Relaxed point defects in MgCd7O8 (P3m1)

Each is one defect in a periodic cell, named by the atoms that it adds and removes. Nearby atoms may have rearranged, and its site needn't be the most stable one. Unless it was free, the lattice is the bulk crystal's, which may come from another functional.

Sb in place of one Mg atom (Cd42Mg5O48Sb, charge +2, atomic moments summing to 0.6 μB), loosely relaxed in HSE06:
96
Lattice="0 0 -11.1953 0 -12.4411 0 -10.7743 -6.2206 0" pbc="T T T"
O -7.182 -12.441 -9.262
O -10.773 -6.222 -9.286
O -3.591 -6.221 -9.262
O -8.967 -15.582 -9.051
O -3.57 -12.419 -9.051
O -1.804 -9.361 -9.052
O -9.007 -9.325 -9.051
O -7.203 -6.198 -9.051
O -5.371 -9.34 -9.037
O 0.001 -6.204 -9.037
O -5.402 -3.119 -9.037
O -1.765 -3.105 -9.05
Cd -7.18 -14.456 -8.424
Cd -8.928 -11.436 -8.424
Cd -5.437 -11.432 -8.425
Cd -7.177 -8.297 -8.429
Cd 0.001 -8.29 -8.43
Cd -3.592 -8.236 -8.425
Cd -5.335 -5.211 -8.425
Cd -1.844 -5.215 -8.424
Cd -3.595 -2.076 -8.428
Cd -1.842 -11.378 -8.302
Cd -10.773 -8.351 -8.302
Cd -8.93 -5.157 -8.301
O -7.185 -14.355 -6.216
O -8.836 -11.485 -6.217
O -5.524 -11.49 -6.218
O -7.19 -8.291 -6.231
O 0.001 -8.306 -6.232
O -3.587 -8.134 -6.217
O -5.247 -5.269 -6.217
O -1.935 -5.264 -6.216
O -3.583 -2.07 -6.231
O -1.655 -11.488 -6.135
O -10.773 -8.134 -6.134
O -9.118 -5.268 -6.134
Cd -10.773 -12.406 -5.684
Cd -5.353 -9.352 -5.685
Cd -5.419 -3.131 -5.684
Cd -8.943 -15.53 -5.625
Mg -7.182 -12.443 -5.636
Cd -3.629 -12.424 -5.623
Cd -8.974 -9.375 -5.624
Cd -1.83 -9.309 -5.624
Cd -7.144 -6.203 -5.623
Mg -3.59 -6.222 -5.636
Cd -1.798 -3.154 -5.623
Mg 0 -0.002 -5.564
O -7.182 -12.442 -3.677
O -3.59 -6.221 -3.677
O 0.001 -0.001 -3.58
O -5.365 -9.343 -3.471
O 0.001 -6.198 -3.47
O -5.406 -3.122 -3.47
O -8.952 -15.544 -3.401
O -3.612 -12.423 -3.399
O -8.982 -9.358 -3.4
O -1.82 -9.323 -3.4
O -7.161 -6.202 -3.399
O -1.789 -3.137 -3.4
Cd -10.773 -14.493 -2.865
Cd -1.791 -11.408 -2.95
Cd -10.773 -8.29 -2.948
Cd -7.161 -8.305 -2.867
Cd -8.982 -5.187 -2.95
Cd -3.609 -2.084 -2.865
Cd -7.151 -14.446 -2.843
Cd -8.933 -11.466 -2.843
Cd -5.463 -11.412 -2.842
Cd -3.621 -8.226 -2.843
Cd -5.31 -5.192 -2.842
Cd -1.84 -5.245 -2.843
O -7.203 -8.282 -0.652
O -3.568 -2.061 -0.65
O -10.773 -14.542 -0.649
O -7.149 -14.344 -0.618
O -8.845 -11.519 -0.618
O -5.55 -11.463 -0.617
O -1.582 -11.528 -0.579
O -10.772 -8.054 -0.581
O -3.622 -8.123 -0.618
O -9.188 -5.308 -0.578
O -1.926 -5.298 -0.617
O -5.222 -5.243 -0.617
Cd -8.919 -15.447 -0.035
Cd -10.773 -12.425 -0.049
Mg -7.182 -12.442 -0.023
Cd -3.708 -12.444 -0.036
Cd -8.914 -9.433 -0.035
Cd -5.372 -9.34 -0.049
Cd -1.853 -9.228 -0.037
Sb -10.773 -6.228 -0.004
Cd -7.062 -6.225 -0.036
Mg -3.59 -6.221 -0.022
Cd -1.857 -3.212 -0.034
Cd -5.4 -3.119 -0.049

Sb in place of one Mg atom (Cd42Mg5O48Sb, charge +1), relaxed in HSE06:
96
Lattice="0 0 -11.1953 0 -12.4411 0 -10.7743 -6.2206 0" pbc="T T T"
O -7.18 -12.442 -9.252
O -10.772 -6.224 -9.296
O -3.59 -6.222 -9.253
O -8.962 -15.579 -9.038
O -10.773 -12.426 -9.021
O -3.574 -12.419 -9.038
O -1.809 -9.359 -9.038
O -9.004 -9.333 -9.038
O -5.37 -9.34 -9.021
O -7.196 -6.199 -9.037
O -5.402 -3.121 -9.021
O -1.767 -3.113 -9.037
Cd -10.773 -14.519 -8.428
Cd -7.181 -14.456 -8.414
Cd -8.926 -11.439 -8.415
Cd -5.436 -11.434 -8.416
Cd -7.181 -8.296 -8.422
Cd -3.59 -8.237 -8.416
Cd -5.334 -5.214 -8.415
Cd -1.845 -5.218 -8.414
Cd -3.591 -2.075 -8.424
Cd -1.814 -11.395 -8.319
Cd -10.772 -8.326 -8.318
Cd -8.954 -5.174 -8.32
O -10.773 -14.522 -6.229
O -7.185 -14.35 -6.205
O -8.833 -11.486 -6.205
O -5.528 -11.49 -6.207
O -7.186 -8.293 -6.223
O -3.586 -8.129 -6.207
O -5.243 -5.27 -6.206
O -1.937 -5.265 -6.205
O -3.586 -2.073 -6.225
O -1.656 -11.487 -6.138
O -10.773 -8.137 -6.138
O -9.115 -5.266 -6.14
Cd -10.772 -12.407 -5.673
Cd -5.352 -9.35 -5.674
Cd -5.42 -3.13 -5.674
Cd -8.946 -15.537 -5.623
Mg -7.181 -12.442 -5.618
Cd -3.622 -12.424 -5.622
Cd -8.978 -9.369 -5.621
Cd -1.826 -9.316 -5.625
Mg -10.772 -6.223 -5.576
Cd -7.15 -6.202 -5.622
Mg -3.589 -6.221 -5.618
Cd -1.794 -3.147 -5.622
O -7.181 -12.445 -3.661
O -3.589 -6.225 -3.661
O -10.772 -6.225 -3.6
O -10.773 -12.42 -3.461
O -5.363 -9.346 -3.463
O -5.409 -3.126 -3.462
O -8.955 -15.548 -3.406
O -3.609 -12.427 -3.405
O -8.983 -9.359 -3.404
O -1.818 -9.326 -3.408
O -7.162 -6.206 -3.404
O -1.789 -3.137 -3.404
Cd -1.784 -11.414 -2.918
Cd -10.773 -8.286 -2.913
Cd -7.163 -8.307 -2.855
Cd 0.001 -8.279 -2.85
Cd -8.987 -5.194 -2.914
Cd -3.609 -2.086 -2.853
Cd -7.158 -14.454 -2.83
Cd -8.933 -11.462 -2.829
Cd -5.455 -11.418 -2.829
Cd -3.615 -8.234 -2.829
Cd -5.316 -5.198 -2.829
Cd -1.838 -5.24 -2.83
O -3.581 -14.508 -0.639
O -7.15 -14.339 -0.608
O -8.841 -11.521 -0.608
O -5.555 -11.463 -0.609
O -1.632 -11.5 -0.575
O -7.192 -8.287 -0.641
O 0 -8.304 -0.635
O -10.772 -8.106 -0.576
O -3.623 -8.119 -0.608
O -9.14 -5.28 -0.572
O -1.931 -5.299 -0.609
O -5.217 -5.243 -0.608
Cd -8.922 -15.464 -0.036
Mg -7.181 -12.441 -0.014
Cd -3.694 -12.434 -0.037
Cd -8.927 -9.423 -0.036
Cd -5.365 -9.342 -0.037
Cd -1.852 -9.246 -0.036
Cd -7.077 -6.214 -0.036
Mg -3.589 -6.22 -0.015
Cd 0.001 -6.192 -0.038
Cd -1.846 -3.202 -0.036
Cd -5.409 -3.123 -0.037
Sb 0 0.001 -0.043

Cr in place of one Cd atom (Cd41CrMg6O48, charge +4), loosely relaxed in r2SCAN:
96
Lattice="0 0 -11.1953 0 -12.4411 0 -10.7743 -6.2206 0" pbc="T T T"
O -7.235 -12.47 -9.25
O -0.002 -12.382 -9.249
O -3.541 -6.249 -9.249
O -3.598 -12.371 -9.066
O -9.034 -9.359 -9.065
O -5.331 -9.358 -9.066
O -7.179 -6.15 -9.068
O -5.444 -3.142 -9.067
O -1.741 -3.141 -9.066
O -9.413 -15.307 -8.836
O -1.373 -9.082 -8.841
O 0 -6.723 -8.843
Cd -3.593 -14.511 -8.535
Cd -7.182 -8.288 -8.533
Cd -7.11 -14.434 -8.405
Cd -1.766 -11.509 -8.403
Cd -8.874 -11.379 -8.405
Cd -5.46 -11.438 -8.418
Cd -3.654 -8.218 -8.409
Cd -9.011 -5.287 -8.405
Cd -5.316 -5.221 -8.417
Cd -1.903 -5.159 -8.403
Cd -0.001 -1.994 -8.417
Cr -0.005 -8.297 -8.315
O -0.003 -8.294 -6.656
O -7.181 -8.296 -6.326
O -3.591 -2.075 -6.327
O -9.132 -17.668 -6.227
O -7.226 -14.362 -6.228
O -8.869 -11.52 -6.228
O -5.557 -11.502 -6.213
O -1.644 -11.445 -6.225
O -3.546 -8.141 -6.229
O -5.22 -5.281 -6.211
O -1.907 -5.298 -6.226
O 0 -1.88 -6.21
Cd -3.617 -12.435 -5.662
Cd -5.387 -9.354 -5.666
Cd -8.996 -9.317 -5.664
Cd -7.159 -6.216 -5.66
Cd -5.383 -3.134 -5.664
Cd -1.777 -3.096 -5.663
Mg -7.2 -12.45 -5.608
Mg -0.001 -12.425 -5.608
Mg -3.577 -6.23 -5.608
Cd -8.823 -15.644 -5.539
Cd -1.943 -9.417 -5.539
Cd -0.001 -6.049 -5.539
O -7.212 -12.456 -3.659
O -0.001 -12.409 -3.658
O -3.565 -6.236 -3.659
O -5.417 -15.558 -3.458
O -3.586 -12.411 -3.456
O -9.001 -9.351 -3.459
O -5.358 -9.337 -3.46
O -7.192 -6.19 -3.455
O -1.775 -3.13 -3.457
O -8.969 -15.557 -3.38
O -1.805 -9.335 -3.378
O -0.001 -6.211 -3.379
Cd -5.445 -11.434 -2.857
Cd -7.184 -8.293 -2.865
Cd -5.331 -5.214 -2.857
Cd -3.591 -2.072 -2.863
Cd -0.001 -2.007 -2.855
Cd -7.152 -14.445 -2.786
Cd -1.754 -11.464 -2.786
Cd -8.906 -11.409 -2.787
Cd 0.001 -8.294 -2.784
Cd -3.623 -8.225 -2.785
Cd -9.024 -5.243 -2.783
Cd -1.871 -5.189 -2.787
O -5.569 -11.509 -0.628
O -7.183 -8.296 -0.645
O -5.206 -5.288 -0.629
O -3.589 -2.075 -0.643
O 0 -1.865 -0.627
O -9.116 -17.683 -0.535
O -10.773 -14.519 -0.546
O -7.202 -14.367 -0.538
O -8.862 -11.496 -0.539
O -1.66 -11.463 -0.538
O -3.571 -8.146 -0.538
O -1.913 -5.277 -0.54
Cd -8.936 -15.576 -0.154
Cd -1.836 -9.355 -0.163
Cd 0 -6.178 -0.157
Cd -3.631 -12.41 -0.104
Cd -5.378 -9.379 -0.103
Cd -9.027 -9.315 -0.103
Cd -7.144 -6.19 -0.105
Cd -5.396 -3.159 -0.104
Cd -1.746 -3.096 -0.104
Mg -7.196 -12.448 -0.014
Mg -0.001 -12.428 -0.012
Mg -3.579 -6.227 -0.013

Cr in place of one Cd atom (Cd41CrMg6O48, charge +2, atomic moments summing to 1.8 μB), relaxed in r2SCAN:
96
Lattice="0 0 -11.1953 0 -12.4411 0 -10.7743 -6.2206 0" pbc="T T T"
O -10.773 -18.635 -9.243
O -7.207 -12.454 -9.243
O -3.565 -6.233 -9.244
O -5.457 -15.562 -9.037
O -3.574 -12.373 -9.035
O -9.025 -9.384 -9.035
O -5.32 -9.34 -9.037
O -7.202 -6.151 -9.034
O -1.752 -3.164 -9.034
O -9.291 -15.372 -8.891
O -1.484 -9.151 -8.888
O -0.001 -6.585 -8.889
Cd -3.592 -14.512 -8.495
Cd -7.186 -8.291 -8.495
Cd -9.037 -17.634 -8.414
Cd -7.206 -14.457 -8.413
Cd -8.942 -11.452 -8.414
Cd -5.452 -11.434 -8.401
Cd -1.738 -11.416 -8.416
Cr 0 -8.297 -8.364
Cd -3.572 -8.235 -8.414
Cd -5.322 -5.214 -8.403
Cd -1.831 -5.233 -8.414
Cd -0.001 -2.004 -8.401
O -10.772 -14.517 -6.571
O -7.183 -8.295 -6.282
O -3.591 -2.075 -6.282
O -9.136 -17.684 -6.212
O -7.213 -14.351 -6.211
O -8.852 -11.514 -6.212
O -5.541 -11.494 -6.186
O -1.639 -11.465 -6.215
O -3.562 -8.129 -6.213
O -5.233 -5.273 -6.187
O -1.922 -5.293 -6.212
O 0.001 -1.897 -6.186
Cd -5.411 -15.56 -5.655
Cd -3.588 -12.419 -5.655
Cd -8.998 -9.347 -5.656
Cd -5.364 -9.34 -5.656
Cd -7.186 -6.197 -5.656
Cd -1.775 -3.127 -5.658
Cd -8.939 -15.577 -5.638
Mg -7.192 -12.446 -5.601
Mg 0 -12.433 -5.602
Cd -1.839 -9.359 -5.644
Mg -3.583 -6.225 -5.601
Cd 0 -6.181 -5.638
O -7.207 -12.453 -3.644
O -0.002 -12.413 -3.644
O -3.569 -6.234 -3.644
O -1.799 -9.332 -3.454
O -8.979 -15.551 -3.448
O -5.418 -15.555 -3.435
O -3.581 -12.41 -3.435
O -8.999 -9.353 -3.437
O -5.358 -9.333 -3.436
O -7.194 -6.189 -3.436
O -0.001 -6.22 -3.447
O -1.777 -3.132 -3.438
Cd -9.025 -17.645 -2.793
Cd -7.187 -14.462 -2.793
Cd -3.591 -14.513 -2.849
Cd -8.937 -11.431 -2.794
Cd -5.444 -11.434 -2.844
Cd -1.75 -11.423 -2.79
Cd -7.185 -8.292 -2.848
Cd -0.004 -8.295 -2.8
Cd -3.588 -8.243 -2.792
Cd -5.332 -5.214 -2.844
Cd -1.838 -5.21 -2.795
Cd -0.001 -2.008 -2.843
O -5.558 -11.502 -0.612
O -7.184 -8.295 -0.624
O -0.001 -8.3 -0.597
O -5.217 -5.282 -0.612
O -1.909 -5.283 -0.55
O -3.59 -2.075 -0.624
O 0 -1.878 -0.611
O -9.119 -17.677 -0.548
O -7.21 -14.366 -0.549
O -8.865 -11.503 -0.549
O -1.656 -11.456 -0.545
O -3.564 -8.146 -0.547
Cd -3.615 -12.405 -0.071
Cd -5.366 -9.367 -0.073
Cd -9.023 -9.333 -0.072
Cd -7.161 -6.183 -0.071
Cd -5.409 -3.146 -0.073
Cd -1.752 -3.112 -0.071
Cd -8.961 -15.561 -0.036
Mg -7.194 -12.447 -0.006
Mg 0 -12.43 -0.005
Cd -1.814 -9.341 -0.031
Mg -3.581 -6.226 -0.007
Cd 0 -6.206 -0.042

Cr in place of one Cd atom (Cd41CrMg6O48, charge +3, atomic moments summing to 0.9 μB), loosely relaxed in r2SCAN:
96
Lattice="0 0 -11.1953 0 -12.4411 0 -10.7743 -6.2206 0" pbc="T T T"
O -7.224 -12.456 -9.249
O -0.005 -12.398 -9.25
O -3.556 -6.237 -9.25
O -5.451 -15.569 -9.053
O -3.583 -12.365 -9.052
O -9.034 -9.379 -9.053
O -5.325 -9.347 -9.053
O -7.191 -6.151 -9.052
O -1.746 -3.154 -9.052
O -1.433 -9.08 -8.88
O -0.032 -6.668 -8.888
O -9.339 -15.338 -8.839
Cd -3.59 -14.509 -8.519
Cd -7.188 -8.293 -8.518
Cd -7.159 -14.441 -8.412
Cd -8.929 -11.428 -8.422
Cd -5.457 -11.434 -8.411
Cd -1.751 -11.441 -8.423
Cd -3.615 -8.222 -8.409
Cd -9.026 -5.24 -8.417
Cd -5.319 -5.215 -8.41
Cd -1.863 -5.199 -8.412
Cd -0.002 -1.998 -8.412
Cr -10.766 -14.523 -8.345
O -10.754 -14.531 -6.626
O -7.183 -8.297 -6.307
O -3.59 -2.074 -6.308
O -9.134 -17.674 -6.225
O -7.222 -14.357 -6.22
O -8.863 -11.519 -6.233
O -5.549 -11.498 -6.2
O -1.64 -11.453 -6.234
O -3.551 -8.135 -6.218
O -5.227 -5.276 -6.199
O -1.913 -5.299 -6.22
O 0 -1.889 -6.201
Cd -3.6 -12.426 -5.663
Cd -8.999 -9.335 -5.666
Cd -5.375 -9.346 -5.662
Cd -7.172 -6.208 -5.662
Cd -5.394 -3.125 -5.661
Cd -1.776 -3.115 -5.664
Cd -8.875 -15.615 -5.582
Cd -10.773 -12.354 -5.604
Mg -7.198 -12.446 -5.61
Mg -0.003 -12.428 -5.611
Cd -1.88 -9.384 -5.601
Mg -3.58 -6.227 -5.605
O -7.21 -12.455 -3.656
O -0.001 -12.409 -3.656
O -3.566 -6.234 -3.651
O -9 -9.351 -3.453
O -1.777 -3.131 -3.45
O -8.973 -15.554 -3.413
O -5.419 -15.555 -3.448
O -3.584 -12.411 -3.45
O -5.359 -9.334 -3.448
O -1.802 -9.333 -3.424
O -7.194 -6.189 -3.449
O 0 -6.219 -3.425
Cd -3.591 -14.513 -2.857
Cd -5.445 -11.433 -2.855
Cd -7.185 -8.292 -2.858
Cd -5.332 -5.213 -2.855
Cd -0.001 -2.007 -2.855
Cd -7.17 -14.452 -2.79
Cd -8.925 -11.42 -2.798
Cd -1.753 -11.442 -2.794
Cd -0.003 -8.295 -2.8
Cd -3.604 -8.235 -2.792
Cd -9.025 -5.224 -2.788
Cd -1.85 -5.201 -2.796
O -10.77 -14.525 -0.581
O -8.864 -11.5 -0.551
O -5.563 -11.505 -0.624
O -7.184 -8.296 -0.636
O -5.211 -5.285 -0.624
O -3.589 -2.076 -0.634
O 0 -1.872 -0.624
O -9.117 -17.679 -0.54
O -7.209 -14.367 -0.542
O -1.659 -11.461 -0.547
O -3.565 -8.147 -0.544
O -1.908 -5.282 -0.548
Cd -8.948 -15.57 -0.092
Cd -10.772 -12.418 -0.104
Cd -3.624 -12.408 -0.09
Cd -5.37 -9.373 -0.089
Cd -1.823 -9.35 -0.101
Cd -9.026 -9.325 -0.091
Cd -7.15 -6.187 -0.089
Cd -5.403 -3.153 -0.09
Cd -1.748 -3.106 -0.089
Mg -7.195 -12.445 -0.012
Mg -0.002 -12.43 -0.012
Mg -3.579 -6.226 -0.013

Cr in place of one Cd atom (Cd41CrMg6O48, charge +4), relaxed in HSE06:
96
Lattice="0 0 -11.1953 0 -12.4411 0 -10.7743 -6.2206 0" pbc="T T T"
O -7.211 -12.456 -9.249
O -0.002 -12.409 -9.249
O -3.564 -6.236 -9.248
O -5.438 -15.574 -9.063
O -3.59 -12.379 -9.064
O -9.026 -9.361 -9.062
O -5.336 -9.352 -9.063
O -7.186 -6.158 -9.064
O -1.748 -3.143 -9.063
O -9.428 -15.297 -8.833
O -1.354 -9.074 -8.835
O 0 -6.74 -8.837
Cd -3.59 -14.511 -8.527
Cd -7.184 -8.289 -8.526
Cd -7.077 -14.404 -8.39
Cd -1.755 -11.551 -8.389
Cd -8.83 -11.366 -8.389
Cd -5.436 -11.427 -8.419
Cd -3.693 -8.185 -8.391
Cd -9.022 -5.33 -8.391
Cd -5.339 -5.208 -8.418
Cd -1.945 -5.147 -8.388
Cd -0.001 -2.019 -8.417
Cr -0.003 -8.297 -8.316
O -0.003 -8.295 -6.675
O -7.183 -8.294 -6.323
O -3.591 -2.075 -6.325
O -9.118 -17.678 -6.221
O -7.209 -14.369 -6.221
O -8.866 -11.502 -6.221
O -5.55 -11.499 -6.214
O -1.657 -11.457 -6.22
O -3.565 -8.149 -6.222
O -5.225 -5.278 -6.214
O -1.909 -5.281 -6.22
O 0 -1.887 -6.213
Cd -3.627 -12.447 -5.651
Cd -5.407 -9.358 -5.653
Cd -8.992 -9.301 -5.652
Cd -7.148 -6.226 -5.65
Cd -5.366 -3.138 -5.652
Cd -1.782 -3.08 -5.651
Mg -7.195 -12.448 -5.597
Mg 0 -12.429 -5.598
Mg -3.58 -6.228 -5.598
Cd -8.79 -15.662 -5.537
Cd -1.982 -9.44 -5.537
Cd 0 -6.008 -5.535
O -7.204 -12.451 -3.644
O -0.001 -12.416 -3.645
O -3.572 -6.231 -3.645
O -5.409 -15.558 -3.453
O -3.59 -12.416 -3.453
O -8.999 -9.344 -3.453
O -5.366 -9.338 -3.454
O -7.187 -6.195 -3.452
O -1.777 -3.123 -3.452
O -8.964 -15.559 -3.388
O -1.811 -9.338 -3.386
O 0 -6.204 -3.385
Cd -3.591 -14.513 -2.852
Cd -7.184 -8.292 -2.853
Cd -5.336 -5.211 -2.85
Cd -7.146 -14.446 -2.797
Cd -1.757 -11.469 -2.798
Cd -8.903 -11.404 -2.796
Cd -5.44 -11.432 -2.85
Cd 0 -8.294 -2.818
Cd -3.629 -8.225 -2.797
Cd -9.02 -5.248 -2.796
Cd -1.873 -5.184 -2.797
Cd 0 -2.011 -2.849
O -9.108 -17.684 -0.554
O -7.199 -14.374 -0.554
O -8.865 -11.49 -0.554
O -5.556 -11.501 -0.626
O -1.667 -11.464 -0.555
O -7.184 -8.296 -0.642
O 0.001 -8.298 -0.583
O -3.576 -8.154 -0.554
O -5.219 -5.281 -0.626
O -1.909 -5.27 -0.555
O -3.59 -2.075 -0.64
O 0 -1.881 -0.625
Cd -8.942 -15.573 -0.208
Cd -1.831 -9.353 -0.211
Cd 0 -6.184 -0.211
Cd -3.629 -12.416 -0.096
Cd -5.383 -9.375 -0.095
Cd -9.021 -9.314 -0.095
Cd -7.145 -6.196 -0.097
Cd -5.392 -3.155 -0.095
Cd -1.753 -3.095 -0.095
Mg -7.192 -12.447 -0.021
Mg -0.001 -12.432 -0.021
Mg -3.582 -6.226 -0.021

Cr in place of one Cd atom (Cd41CrMg6O48, charge +3, atomic moments summing to 0.9 μB), loosely relaxed in HSE06:
96
Lattice="0 0 -11.1953 0 -12.4411 0 -10.7743 -6.2206 0" pbc="T T T"
O -7.214 -12.451 -9.245
O -0.004 -12.408 -9.246
O -3.569 -6.231 -9.245
O -3.582 -12.375 -9.052
O -9.028 -9.371 -9.053
O -5.326 -9.34 -9.052
O -1.754 -3.156 -9.052
O -5.447 -15.562 -9.05
O -7.198 -6.159 -9.05
O -1.42 -9.083 -8.879
O -0.023 -6.676 -8.885
O -9.363 -15.325 -8.843
Cd -3.589 -14.509 -8.505
Cd -7.186 -8.293 -8.505
Cd -7.142 -14.429 -8.404
Cd -1.75 -11.478 -8.412
Cd -8.895 -11.406 -8.411
Cd -5.445 -11.427 -8.41
Cd -3.631 -8.207 -8.402
Cd -9.029 -5.261 -8.408
Cd -5.335 -5.209 -8.408
Cd -1.885 -5.192 -8.405
Cd -0.005 -2.01 -8.411
Cr -0.003 -8.297 -8.35
O -10.767 -14.523 -6.645
O -7.184 -8.297 -6.301
O -3.589 -2.075 -6.301
O -9.126 -17.675 -6.227
O -7.214 -14.363 -6.223
O -8.864 -11.512 -6.232
O -5.54 -11.493 -6.204
O -1.648 -11.454 -6.232
O -3.557 -8.142 -6.22
O -5.234 -5.273 -6.201
O -1.908 -5.293 -6.221
O 0 -1.897 -6.204
Cd -3.604 -12.43 -5.659
Cd -8.998 -9.33 -5.661
Cd -5.381 -9.347 -5.657
Cd -7.17 -6.213 -5.656
Cd -5.389 -3.127 -5.656
Cd -1.776 -3.111 -5.658
Cd -8.859 -15.623 -5.589
Mg -7.192 -12.445 -5.602
Mg -0.001 -12.432 -5.604
Cd -10.771 -12.328 -5.599
Cd -1.901 -9.397 -5.598
Mg -3.582 -6.226 -5.598
O -7.209 -12.452 -3.641
O -0.002 -12.41 -3.642
O -3.569 -6.232 -3.637
O -8.998 -9.348 -3.45
O -8.975 -15.553 -3.428
O -5.412 -15.553 -3.445
O -3.585 -12.416 -3.449
O -5.365 -9.333 -3.446
O -1.797 -9.331 -3.434
O -7.192 -6.195 -3.446
O 0 -6.221 -3.434
O -1.779 -3.126 -3.448
Cd -3.59 -14.512 -2.852
Cd -5.439 -11.431 -2.855
Cd -7.186 -8.293 -2.853
Cd -5.338 -5.211 -2.852
Cd -0.001 -2.011 -2.855
Cd -7.169 -14.459 -2.799
Cd -8.931 -11.417 -2.802
Cd -1.76 -11.44 -2.8
Cd 0.001 -8.295 -2.803
Cd -3.605 -8.241 -2.803
Cd -9.019 -5.222 -2.797
Cd -1.845 -5.196 -2.804
O -9.109 -17.68 -0.551
O -10.767 -14.525 -0.586
O -7.204 -14.375 -0.552
O -8.873 -11.498 -0.556
O -5.554 -11.5 -0.625
O -1.665 -11.456 -0.554
O -7.185 -8.297 -0.634
O -3.566 -8.155 -0.557
O -5.22 -5.28 -0.623
O -1.902 -5.278 -0.558
O -3.589 -2.076 -0.633
O -0.001 -1.883 -0.626
Cd -8.944 -15.573 -0.127
Cd -3.625 -12.411 -0.086
Cd -5.373 -9.372 -0.086
Cd -9.024 -9.323 -0.087
Cd -1.822 -9.347 -0.121
Cd -7.148 -6.193 -0.083
Cd -0.001 -6.199 -0.122
Cd -5.397 -3.154 -0.083
Cd -1.751 -3.105 -0.086
Mg -7.193 -12.444 -0.016
Mg -0.002 -12.433 -0.016
Mg -3.581 -6.226 -0.016

Cr in place of one Cd atom (Cd41CrMg6O48, charge +2, atomic moments summing to 1.8 μB), relaxed in HSE06:
96
Lattice="0 0 -11.1953 0 -12.4411 0 -10.7743 -6.2206 0" pbc="T T T"
O -7.202 -12.45 -9.238
O 0 -12.421 -9.238
O -3.573 -6.229 -9.238
O -5.452 -15.557 -9.035
O -3.569 -12.378 -9.034
O -9.019 -9.383 -9.033
O -5.324 -9.336 -9.035
O -7.207 -6.156 -9.033
O -1.757 -3.162 -9.033
O -9.299 -15.367 -8.897
O -1.476 -9.147 -8.895
O 0 -6.595 -8.895
Cd -3.591 -14.512 -8.484
Cd -7.186 -8.291 -8.484
Cd -9.04 -17.652 -8.409
Cd -7.191 -14.448 -8.41
Cd -8.928 -11.442 -8.409
Cd -5.441 -11.431 -8.402
Cd -1.736 -11.433 -8.411
Cr 0 -8.297 -8.369
Cd -3.586 -8.226 -8.411
Cd -5.333 -5.21 -8.403
Cd -1.846 -5.223 -8.409
Cd -0.001 -2.014 -8.402
O 0.001 -8.296 -6.585
O -7.184 -8.295 -6.277
O -3.592 -2.075 -6.277
O -9.129 -17.68 -6.215
O -7.212 -14.357 -6.215
O -8.857 -11.509 -6.214
O -5.533 -11.489 -6.191
O -1.645 -11.461 -6.217
O -3.562 -8.137 -6.216
O -5.241 -5.269 -6.191
O -1.917 -5.289 -6.214
O 0 -1.905 -6.19
Cd -5.407 -15.561 -5.651
Cd -5.368 -9.34 -5.651
Cd -7.184 -6.2 -5.65
Cd -1.777 -3.123 -5.651
Cd -8.927 -15.583 -5.633
Mg -7.188 -12.444 -5.596
Cd -3.591 -12.422 -5.649
Mg 0 -12.435 -5.597
Cd -1.849 -9.365 -5.637
Cd -8.997 -9.343 -5.65
Mg -3.586 -6.224 -5.596
Cd 0.001 -6.165 -5.634
O -7.204 -12.452 -3.632
O -0.001 -12.415 -3.632
O -3.571 -6.232 -3.632
O -8.983 -15.548 -3.454
O -1.795 -9.329 -3.458
O 0 -6.225 -3.453
O -5.413 -15.553 -3.434
O -3.582 -12.415 -3.433
O -8.996 -9.35 -3.433
O -5.363 -9.332 -3.434
O -7.193 -6.194 -3.434
O -1.78 -3.129 -3.434
Cd -9.02 -17.643 -2.8
Cd -7.186 -14.468 -2.801
Cd -3.591 -14.513 -2.842
Cd -8.941 -11.428 -2.801
Cd -5.438 -11.431 -2.843
Cd -1.756 -11.422 -2.799
Cd -7.185 -8.291 -2.842
Cd -0.003 -8.295 -2.801
Cd -3.59 -8.248 -2.801
Cd -5.338 -5.211 -2.843
Cd -1.834 -5.207 -2.802
Cd -0.001 -2.013 -2.842
O -9.113 -17.673 -0.556
O -7.211 -14.374 -0.557
O -8.872 -11.5 -0.557
O -5.547 -11.498 -0.612
O -1.661 -11.452 -0.555
O -7.184 -8.295 -0.62
O -0.001 -8.298 -0.599
O -3.563 -8.155 -0.557
O -5.227 -5.277 -0.612
O -1.902 -5.28 -0.558
O -3.591 -2.076 -0.621
O 0 -1.89 -0.611
Cd -8.962 -15.562 -0.054
Cd -3.613 -12.409 -0.068
Cd -5.368 -9.366 -0.069
Cd -9.02 -9.332 -0.067
Cd -1.813 -9.341 -0.05
Cd -7.162 -6.188 -0.067
Cd 0 -6.205 -0.056
Cd -5.408 -3.146 -0.069
Cd -1.755 -3.112 -0.067
Mg -7.191 -12.446 -0.008
Mg 0 -12.433 -0.008
Mg -3.583 -6.225 -0.009
